Relaxed structures from a DFT study of CH3C(C)C(CH2)(CH3)O adsorbed on Ru(0001)

They can include metastable forms and reference structures, such as a clean host or a free molecule. Learned potentials proposed many of the starting structures, and made any amorphous part.

A slab (C6H8ORu64), relaxed in rev-vdW-DF2 with the first 32 atoms held:
79
Lattice="10.8425 0 0 -5.4212 9.3898 0 0 0 25" pbc="T T F"
Ru 0 1.565 6
Ru 2.711 1.565 6
Ru 5.421 1.565 6
Ru 8.132 1.565 6
Ru -1.355 3.912 6
Ru 1.355 3.912 6
Ru 4.066 3.912 6
Ru 6.777 3.912 6
Ru -2.711 6.26 6
Ru 0 6.26 6
Ru 2.711 6.26 6
Ru 5.421 6.26 6
Ru -4.066 8.607 6
Ru -1.355 8.607 6
Ru 1.355 8.607 6
Ru 4.066 8.607 6
Ru 1.355 0.783 8.138
Ru 4.066 0.783 8.138
Ru 6.777 0.783 8.138
Ru 9.487 0.783 8.138
Ru 0 3.13 8.138
Ru 2.711 3.13 8.138
Ru 5.421 3.13 8.138
Ru 8.132 3.13 8.138
Ru -1.355 5.477 8.138
Ru 1.355 5.477 8.138
Ru 4.066 5.477 8.138
Ru 6.777 5.477 8.138
Ru -2.711 7.825 8.138
Ru 0 7.825 8.138
Ru 2.711 7.825 8.138
Ru 5.421 7.825 8.138
Ru 8.144 1.549 10.235
Ru 0.001 1.546 10.252
Ru 2.708 1.565 10.268
Ru 5.44 1.563 10.275
Ru -1.365 3.905 10.287
Ru 1.372 3.923 10.253
Ru 4.077 3.913 10.266
Ru 6.786 3.912 10.269
Ru -2.699 6.259 10.272
Ru 0.006 6.261 10.282
Ru 2.712 6.261 10.271
Ru 5.429 6.256 10.28
Ru -4.061 8.609 10.274
Ru -1.354 8.604 10.265
Ru 1.359 8.61 10.28
Ru 4.084 8.607 10.279
Ru 4.04 0.783 12.329
Ru 6.77 0.771 12.327
Ru 5.384 3.137 12.321
Ru 0.041 3.179 12.334
Ru 2.754 3.155 12.318
Ru 1.372 5.495 12.325
Ru 4.066 5.485 12.327
Ru 6.755 5.49 12.318
Ru -2.715 7.847 12.338
Ru -0.003 7.839 12.327
Ru 2.712 7.803 12.334
Ru 5.408 7.806 12.33
Ru 1.455 0.747 12.414
Ru 8.112 3.219 12.445
Ru -1.342 5.472 12.373
Ru 9.44 0.76 12.461
C 0.079 1.521 13.604
O 8.396 1.834 13.955
C -2.213 4.151 14.324
C -0.209 2.596 14.493
H -1.424 4.947 14.452
C 9.156 2.788 14.829
H 7.732 4.491 14.866
H 1.821 2.982 15.1
C 0.8 3.119 15.484
H 0.651 4.194 15.68
C 8.782 2.461 16.264
H 7.69 2.517 16.381
H 0.723 2.582 16.446
H 9.118 1.445 16.524
H -1.597 3.179 16.956

A slab (C6H8ORu64), relaxed in rev-vdW-DF2 with the first 32 atoms held:
79
Lattice="10.8425 0 0 -5.4212 9.3898 0 0 0 25" pbc="T T F"
Ru 0 1.565 6
Ru 2.711 1.565 6
Ru 5.421 1.565 6
Ru 8.132 1.565 6
Ru -1.355 3.912 6
Ru 1.355 3.912 6
Ru 4.066 3.912 6
Ru 6.777 3.912 6
Ru -2.711 6.26 6
Ru 0 6.26 6
Ru 2.711 6.26 6
Ru 5.421 6.26 6
Ru -4.066 8.607 6
Ru -1.355 8.607 6
Ru 1.355 8.607 6
Ru 4.066 8.607 6
Ru 1.355 0.783 8.138
Ru 4.066 0.783 8.138
Ru 6.777 0.783 8.138
Ru 9.487 0.783 8.138
Ru 0 3.13 8.138
Ru 2.711 3.13 8.138
Ru 5.421 3.13 8.138
Ru 8.132 3.13 8.138
Ru -1.355 5.477 8.138
Ru 1.355 5.477 8.138
Ru 4.066 5.477 8.138
Ru 6.777 5.477 8.138
Ru -2.711 7.825 8.138
Ru 0 7.825 8.138
Ru 2.711 7.825 8.138
Ru 5.421 7.825 8.138
Ru 0.022 6.251 10.231
Ru 0.009 1.554 10.272
Ru 2.717 1.561 10.268
Ru 5.424 1.564 10.281
Ru 8.132 1.558 10.272
Ru -1.344 3.9 10.258
Ru 1.354 3.914 10.273
Ru 4.069 3.911 10.269
Ru 6.779 3.913 10.275
Ru 5.429 6.249 10.283
Ru -2.696 6.257 10.273
Ru 2.709 6.254 10.277
Ru -4.073 8.607 10.255
Ru -1.344 8.602 10.27
Ru 1.36 8.607 10.269
Ru 4.078 8.602 10.275
Ru 1.34 0.805 12.316
Ru 4.086 0.808 12.33
Ru 6.779 0.779 12.332
Ru 9.484 0.781 12.326
Ru -0.002 3.082 12.327
Ru 2.701 3.143 12.339
Ru 5.41 3.13 12.333
Ru 8.128 3.076 12.32
Ru 4.03 5.472 12.339
Ru 2.737 7.842 12.33
Ru 5.391 7.825 12.325
Ru -2.719 7.882 12.331
Ru -1.442 5.415 12.408
Ru 1.421 5.444 12.415
Ru 6.805 5.483 12.373
Ru -0.017 7.866 12.381
C 0.008 6.182 13.608
C -2.421 5.591 14.293
O -2.659 7.996 14.299
H 7.276 5.61 14.368
C -0.414 7.065 14.611
H -2.131 4.72 14.904
C -1.943 6.937 14.918
H 1.524 7.77 15.222
C 0.496 7.727 15.607
H 0.165 8.753 15.831
C -2.26 6.999 16.413
H -3.339 6.846 16.554
H 0.507 7.165 16.558
H -1.995 7.983 16.825
H -1.716 6.221 16.968

A slab (C6H8ORu64), relaxed in rev-vdW-DF2 with the first 32 atoms held:
79
Lattice="10.8425 0 0 -5.4212 9.3898 0 0 0 25" pbc="T T F"
Ru 0 1.565 6
Ru 2.711 1.565 6
Ru 5.421 1.565 6
Ru 8.132 1.565 6
Ru -1.355 3.912 6
Ru 1.355 3.912 6
Ru 4.066 3.912 6
Ru 6.777 3.912 6
Ru -2.711 6.26 6
Ru 0 6.26 6
Ru 2.711 6.26 6
Ru 5.421 6.26 6
Ru -4.066 8.607 6
Ru -1.355 8.607 6
Ru 1.355 8.607 6
Ru 4.066 8.607 6
Ru 1.355 0.783 8.138
Ru 4.066 0.783 8.138
Ru 6.777 0.783 8.138
Ru 9.487 0.783 8.138
Ru 0 3.13 8.138
Ru 2.711 3.13 8.138
Ru 5.421 3.13 8.138
Ru 8.132 3.13 8.138
Ru -1.355 5.477 8.138
Ru 1.355 5.477 8.138
Ru 4.066 5.477 8.138
Ru 6.777 5.477 8.138
Ru -2.711 7.825 8.138
Ru 0 7.825 8.138
Ru 2.711 7.825 8.138
Ru 5.421 7.825 8.138
Ru 0.01 1.542 10.24
Ru 1.376 3.931 10.247
Ru 6.761 3.93 10.245
Ru 8.145 1.543 10.264
Ru 2.707 1.557 10.271
Ru 5.431 1.56 10.271
Ru -1.348 3.926 10.265
Ru 4.079 3.906 10.271
Ru -2.686 6.245 10.28
Ru -0.003 6.255 10.255
Ru 2.724 6.268 10.272
Ru 5.421 6.251 10.283
Ru -4.067 8.601 10.277
Ru -1.351 8.598 10.267
Ru 1.365 8.603 10.279
Ru 4.079 8.631 10.304
Ru 6.743 0.727 12.325
Ru 4.039 0.777 12.333
Ru 2.755 3.148 12.321
Ru 5.4 3.128 12.317
Ru 8.108 3.102 12.283
Ru 0.061 3.176 12.307
Ru 1.372 5.503 12.317
Ru 4.058 5.469 12.335
Ru 6.764 5.485 12.321
Ru -2.706 7.825 12.341
Ru -0.015 7.803 12.33
Ru 2.719 7.821 12.347
Ru 5.412 7.785 12.338
Ru 1.452 0.728 12.412
Ru 9.408 0.807 12.549
Ru -1.373 5.389 12.457
C 0.112 1.546 13.615
O 8.501 2.233 14.062
C -0.016 2.689 14.462
C -1.707 4.577 14.493
C -1.441 3.091 14.846
H 2.086 2.876 14.927
H -2.715 4.852 14.851
H -0.981 5.217 15.026
C 1.107 3.131 15.366
H 1.081 4.218 15.54
H 1.043 2.625 16.346
C 9.073 2.791 16.31
H 9.273 1.732 16.533
H 8.008 2.994 16.49
H -1.173 3.419 16.987

A slab (C6H8ORu64), relaxed in rev-vdW-DF2 with the first 32 atoms held:
79
Lattice="10.8425 0 0 -5.4212 9.3898 0 0 0 25" pbc="T T F"
Ru 0 1.565 6
Ru 2.711 1.565 6
Ru 5.421 1.565 6
Ru 8.132 1.565 6
Ru -1.355 3.912 6
Ru 1.355 3.912 6
Ru 4.066 3.912 6
Ru 6.777 3.912 6
Ru -2.711 6.26 6
Ru 0 6.26 6
Ru 2.711 6.26 6
Ru 5.421 6.26 6
Ru -4.066 8.607 6
Ru -1.355 8.607 6
Ru 1.355 8.607 6
Ru 4.066 8.607 6
Ru 1.355 0.783 8.138
Ru 4.066 0.783 8.138
Ru 6.777 0.783 8.138
Ru 9.487 0.783 8.138
Ru 0 3.13 8.138
Ru 2.711 3.13 8.138
Ru 5.421 3.13 8.138
Ru 8.132 3.13 8.138
Ru -1.355 5.477 8.138
Ru 1.355 5.477 8.138
Ru 4.066 5.477 8.138
Ru 6.777 5.477 8.138
Ru -2.711 7.825 8.138
Ru 0 7.825 8.138
Ru 2.711 7.825 8.138
Ru 5.421 7.825 8.138
Ru 1.363 8.608 10.248
Ru 4.089 8.598 10.247
Ru -0.001 1.558 10.277
Ru 2.716 1.563 10.274
Ru 5.417 1.563 10.252
Ru 8.149 1.565 10.262
Ru -1.347 3.913 10.277
Ru 1.356 3.903 10.278
Ru 4.073 3.904 10.27
Ru 6.784 3.909 10.264
Ru 2.727 6.238 10.256
Ru -2.706 6.259 10.27
Ru 0.001 6.269 10.277
Ru 5.424 6.263 10.276
Ru -4.066 8.602 10.276
Ru -1.34 8.591 10.286
Ru 1.38 0.8 12.333
Ru 4.04 0.783 12.324
Ru 6.745 0.857 12.323
Ru -0.006 3.116 12.335
Ru 2.716 3.124 12.329
Ru 5.413 3.149 12.313
Ru 8.153 3.163 12.326
Ru 1.346 5.419 12.318
Ru 4.072 5.423 12.329
Ru -1.368 5.475 12.337
Ru 6.768 5.481 12.339
Ru -2.733 7.819 12.338
Ru 9.451 0.82 12.396
Ru 2.629 7.752 12.364
Ru 5.501 7.793 12.418
Ru 0.065 7.853 12.399
C 4.062 8.5 13.592
O 1.57 7.839 14.098
C 6.615 0.822 14.458
C 3.513 9.235 14.644
H 5.566 0.708 14.791
H 7.014 1.746 14.908
C 2.005 8.997 14.9
H -0.067 0.695 15.356
C 9.75 0.522 15.709
H 9.311 1.49 15.997
H 0.663 8.328 16.438
C 1.723 8.605 16.353
H 4.373 9.284 16.616
H 2.336 7.741 16.65
H 7.343 0.052 17.036

A slab (C6H8ORu64), relaxed in rev-vdW-DF2 with the first 32 atoms held:
79
Lattice="10.8425 0 0 -5.4212 9.3898 0 0 0 25" pbc="T T F"
Ru 0 1.565 6
Ru 2.711 1.565 6
Ru 5.421 1.565 6
Ru 8.132 1.565 6
Ru -1.355 3.912 6
Ru 1.355 3.912 6
Ru 4.066 3.912 6
Ru 6.777 3.912 6
Ru -2.711 6.26 6
Ru 0 6.26 6
Ru 2.711 6.26 6
Ru 5.421 6.26 6
Ru -4.066 8.607 6
Ru -1.355 8.607 6
Ru 1.355 8.607 6
Ru 4.066 8.607 6
Ru 1.355 0.783 8.138
Ru 4.066 0.783 8.138
Ru 6.777 0.783 8.138
Ru 9.487 0.783 8.138
Ru 0 3.13 8.138
Ru 2.711 3.13 8.138
Ru 5.421 3.13 8.138
Ru 8.132 3.13 8.138
Ru -1.355 5.477 8.138
Ru 1.355 5.477 8.138
Ru 4.066 5.477 8.138
Ru 6.777 5.477 8.138
Ru -2.711 7.825 8.138
Ru 0 7.825 8.138
Ru 2.711 7.825 8.138
Ru 5.421 7.825 8.138
Ru 6.779 3.892 10.248
Ru -2.686 6.276 10.244
Ru 0 1.56 10.267
Ru 2.713 1.566 10.274
Ru 5.438 1.572 10.282
Ru 8.132 1.565 10.273
Ru -1.361 3.906 10.27
Ru 1.366 3.913 10.266
Ru 4.077 3.907 10.273
Ru 0.012 6.259 10.268
Ru 2.714 6.256 10.26
Ru 5.408 6.262 10.26
Ru -4.068 8.606 10.277
Ru -1.351 8.614 10.271
Ru 1.361 8.602 10.284
Ru 4.087 8.602 10.278
Ru 1.345 0.779 12.325
Ru 4.064 0.771 12.335
Ru 6.768 0.752 12.332
Ru 9.477 0.809 12.338
Ru -0.022 3.131 12.329
Ru 2.693 3.115 12.318
Ru -1.311 5.497 12.318
Ru 1.322 5.479 12.319
Ru 6.824 5.54 12.293
Ru -2.69 7.848 12.321
Ru -0.007 7.828 12.329
Ru 2.69 7.835 12.315
Ru 8.216 3.097 12.418
Ru 4.024 5.517 12.448
Ru 5.434 7.777 12.401
Ru 5.368 3.107 12.486
C 6.868 3.96 13.595
O 4.669 6.608 14.089
C 4.299 4.28 14.242
H 4.774 3.269 14.448
C 6.645 5.093 14.449
H 3.309 4.215 14.727
C 5.186 5.402 14.821
H -2.116 5.366 14.953
C -3.11 5.607 15.363
H -3.174 6.699 15.487
C 4.942 5.679 16.293
H 7.664 5.144 16.364
H 3.87 5.856 16.46
H 5.495 6.571 16.619
H 5.261 4.821 16.904
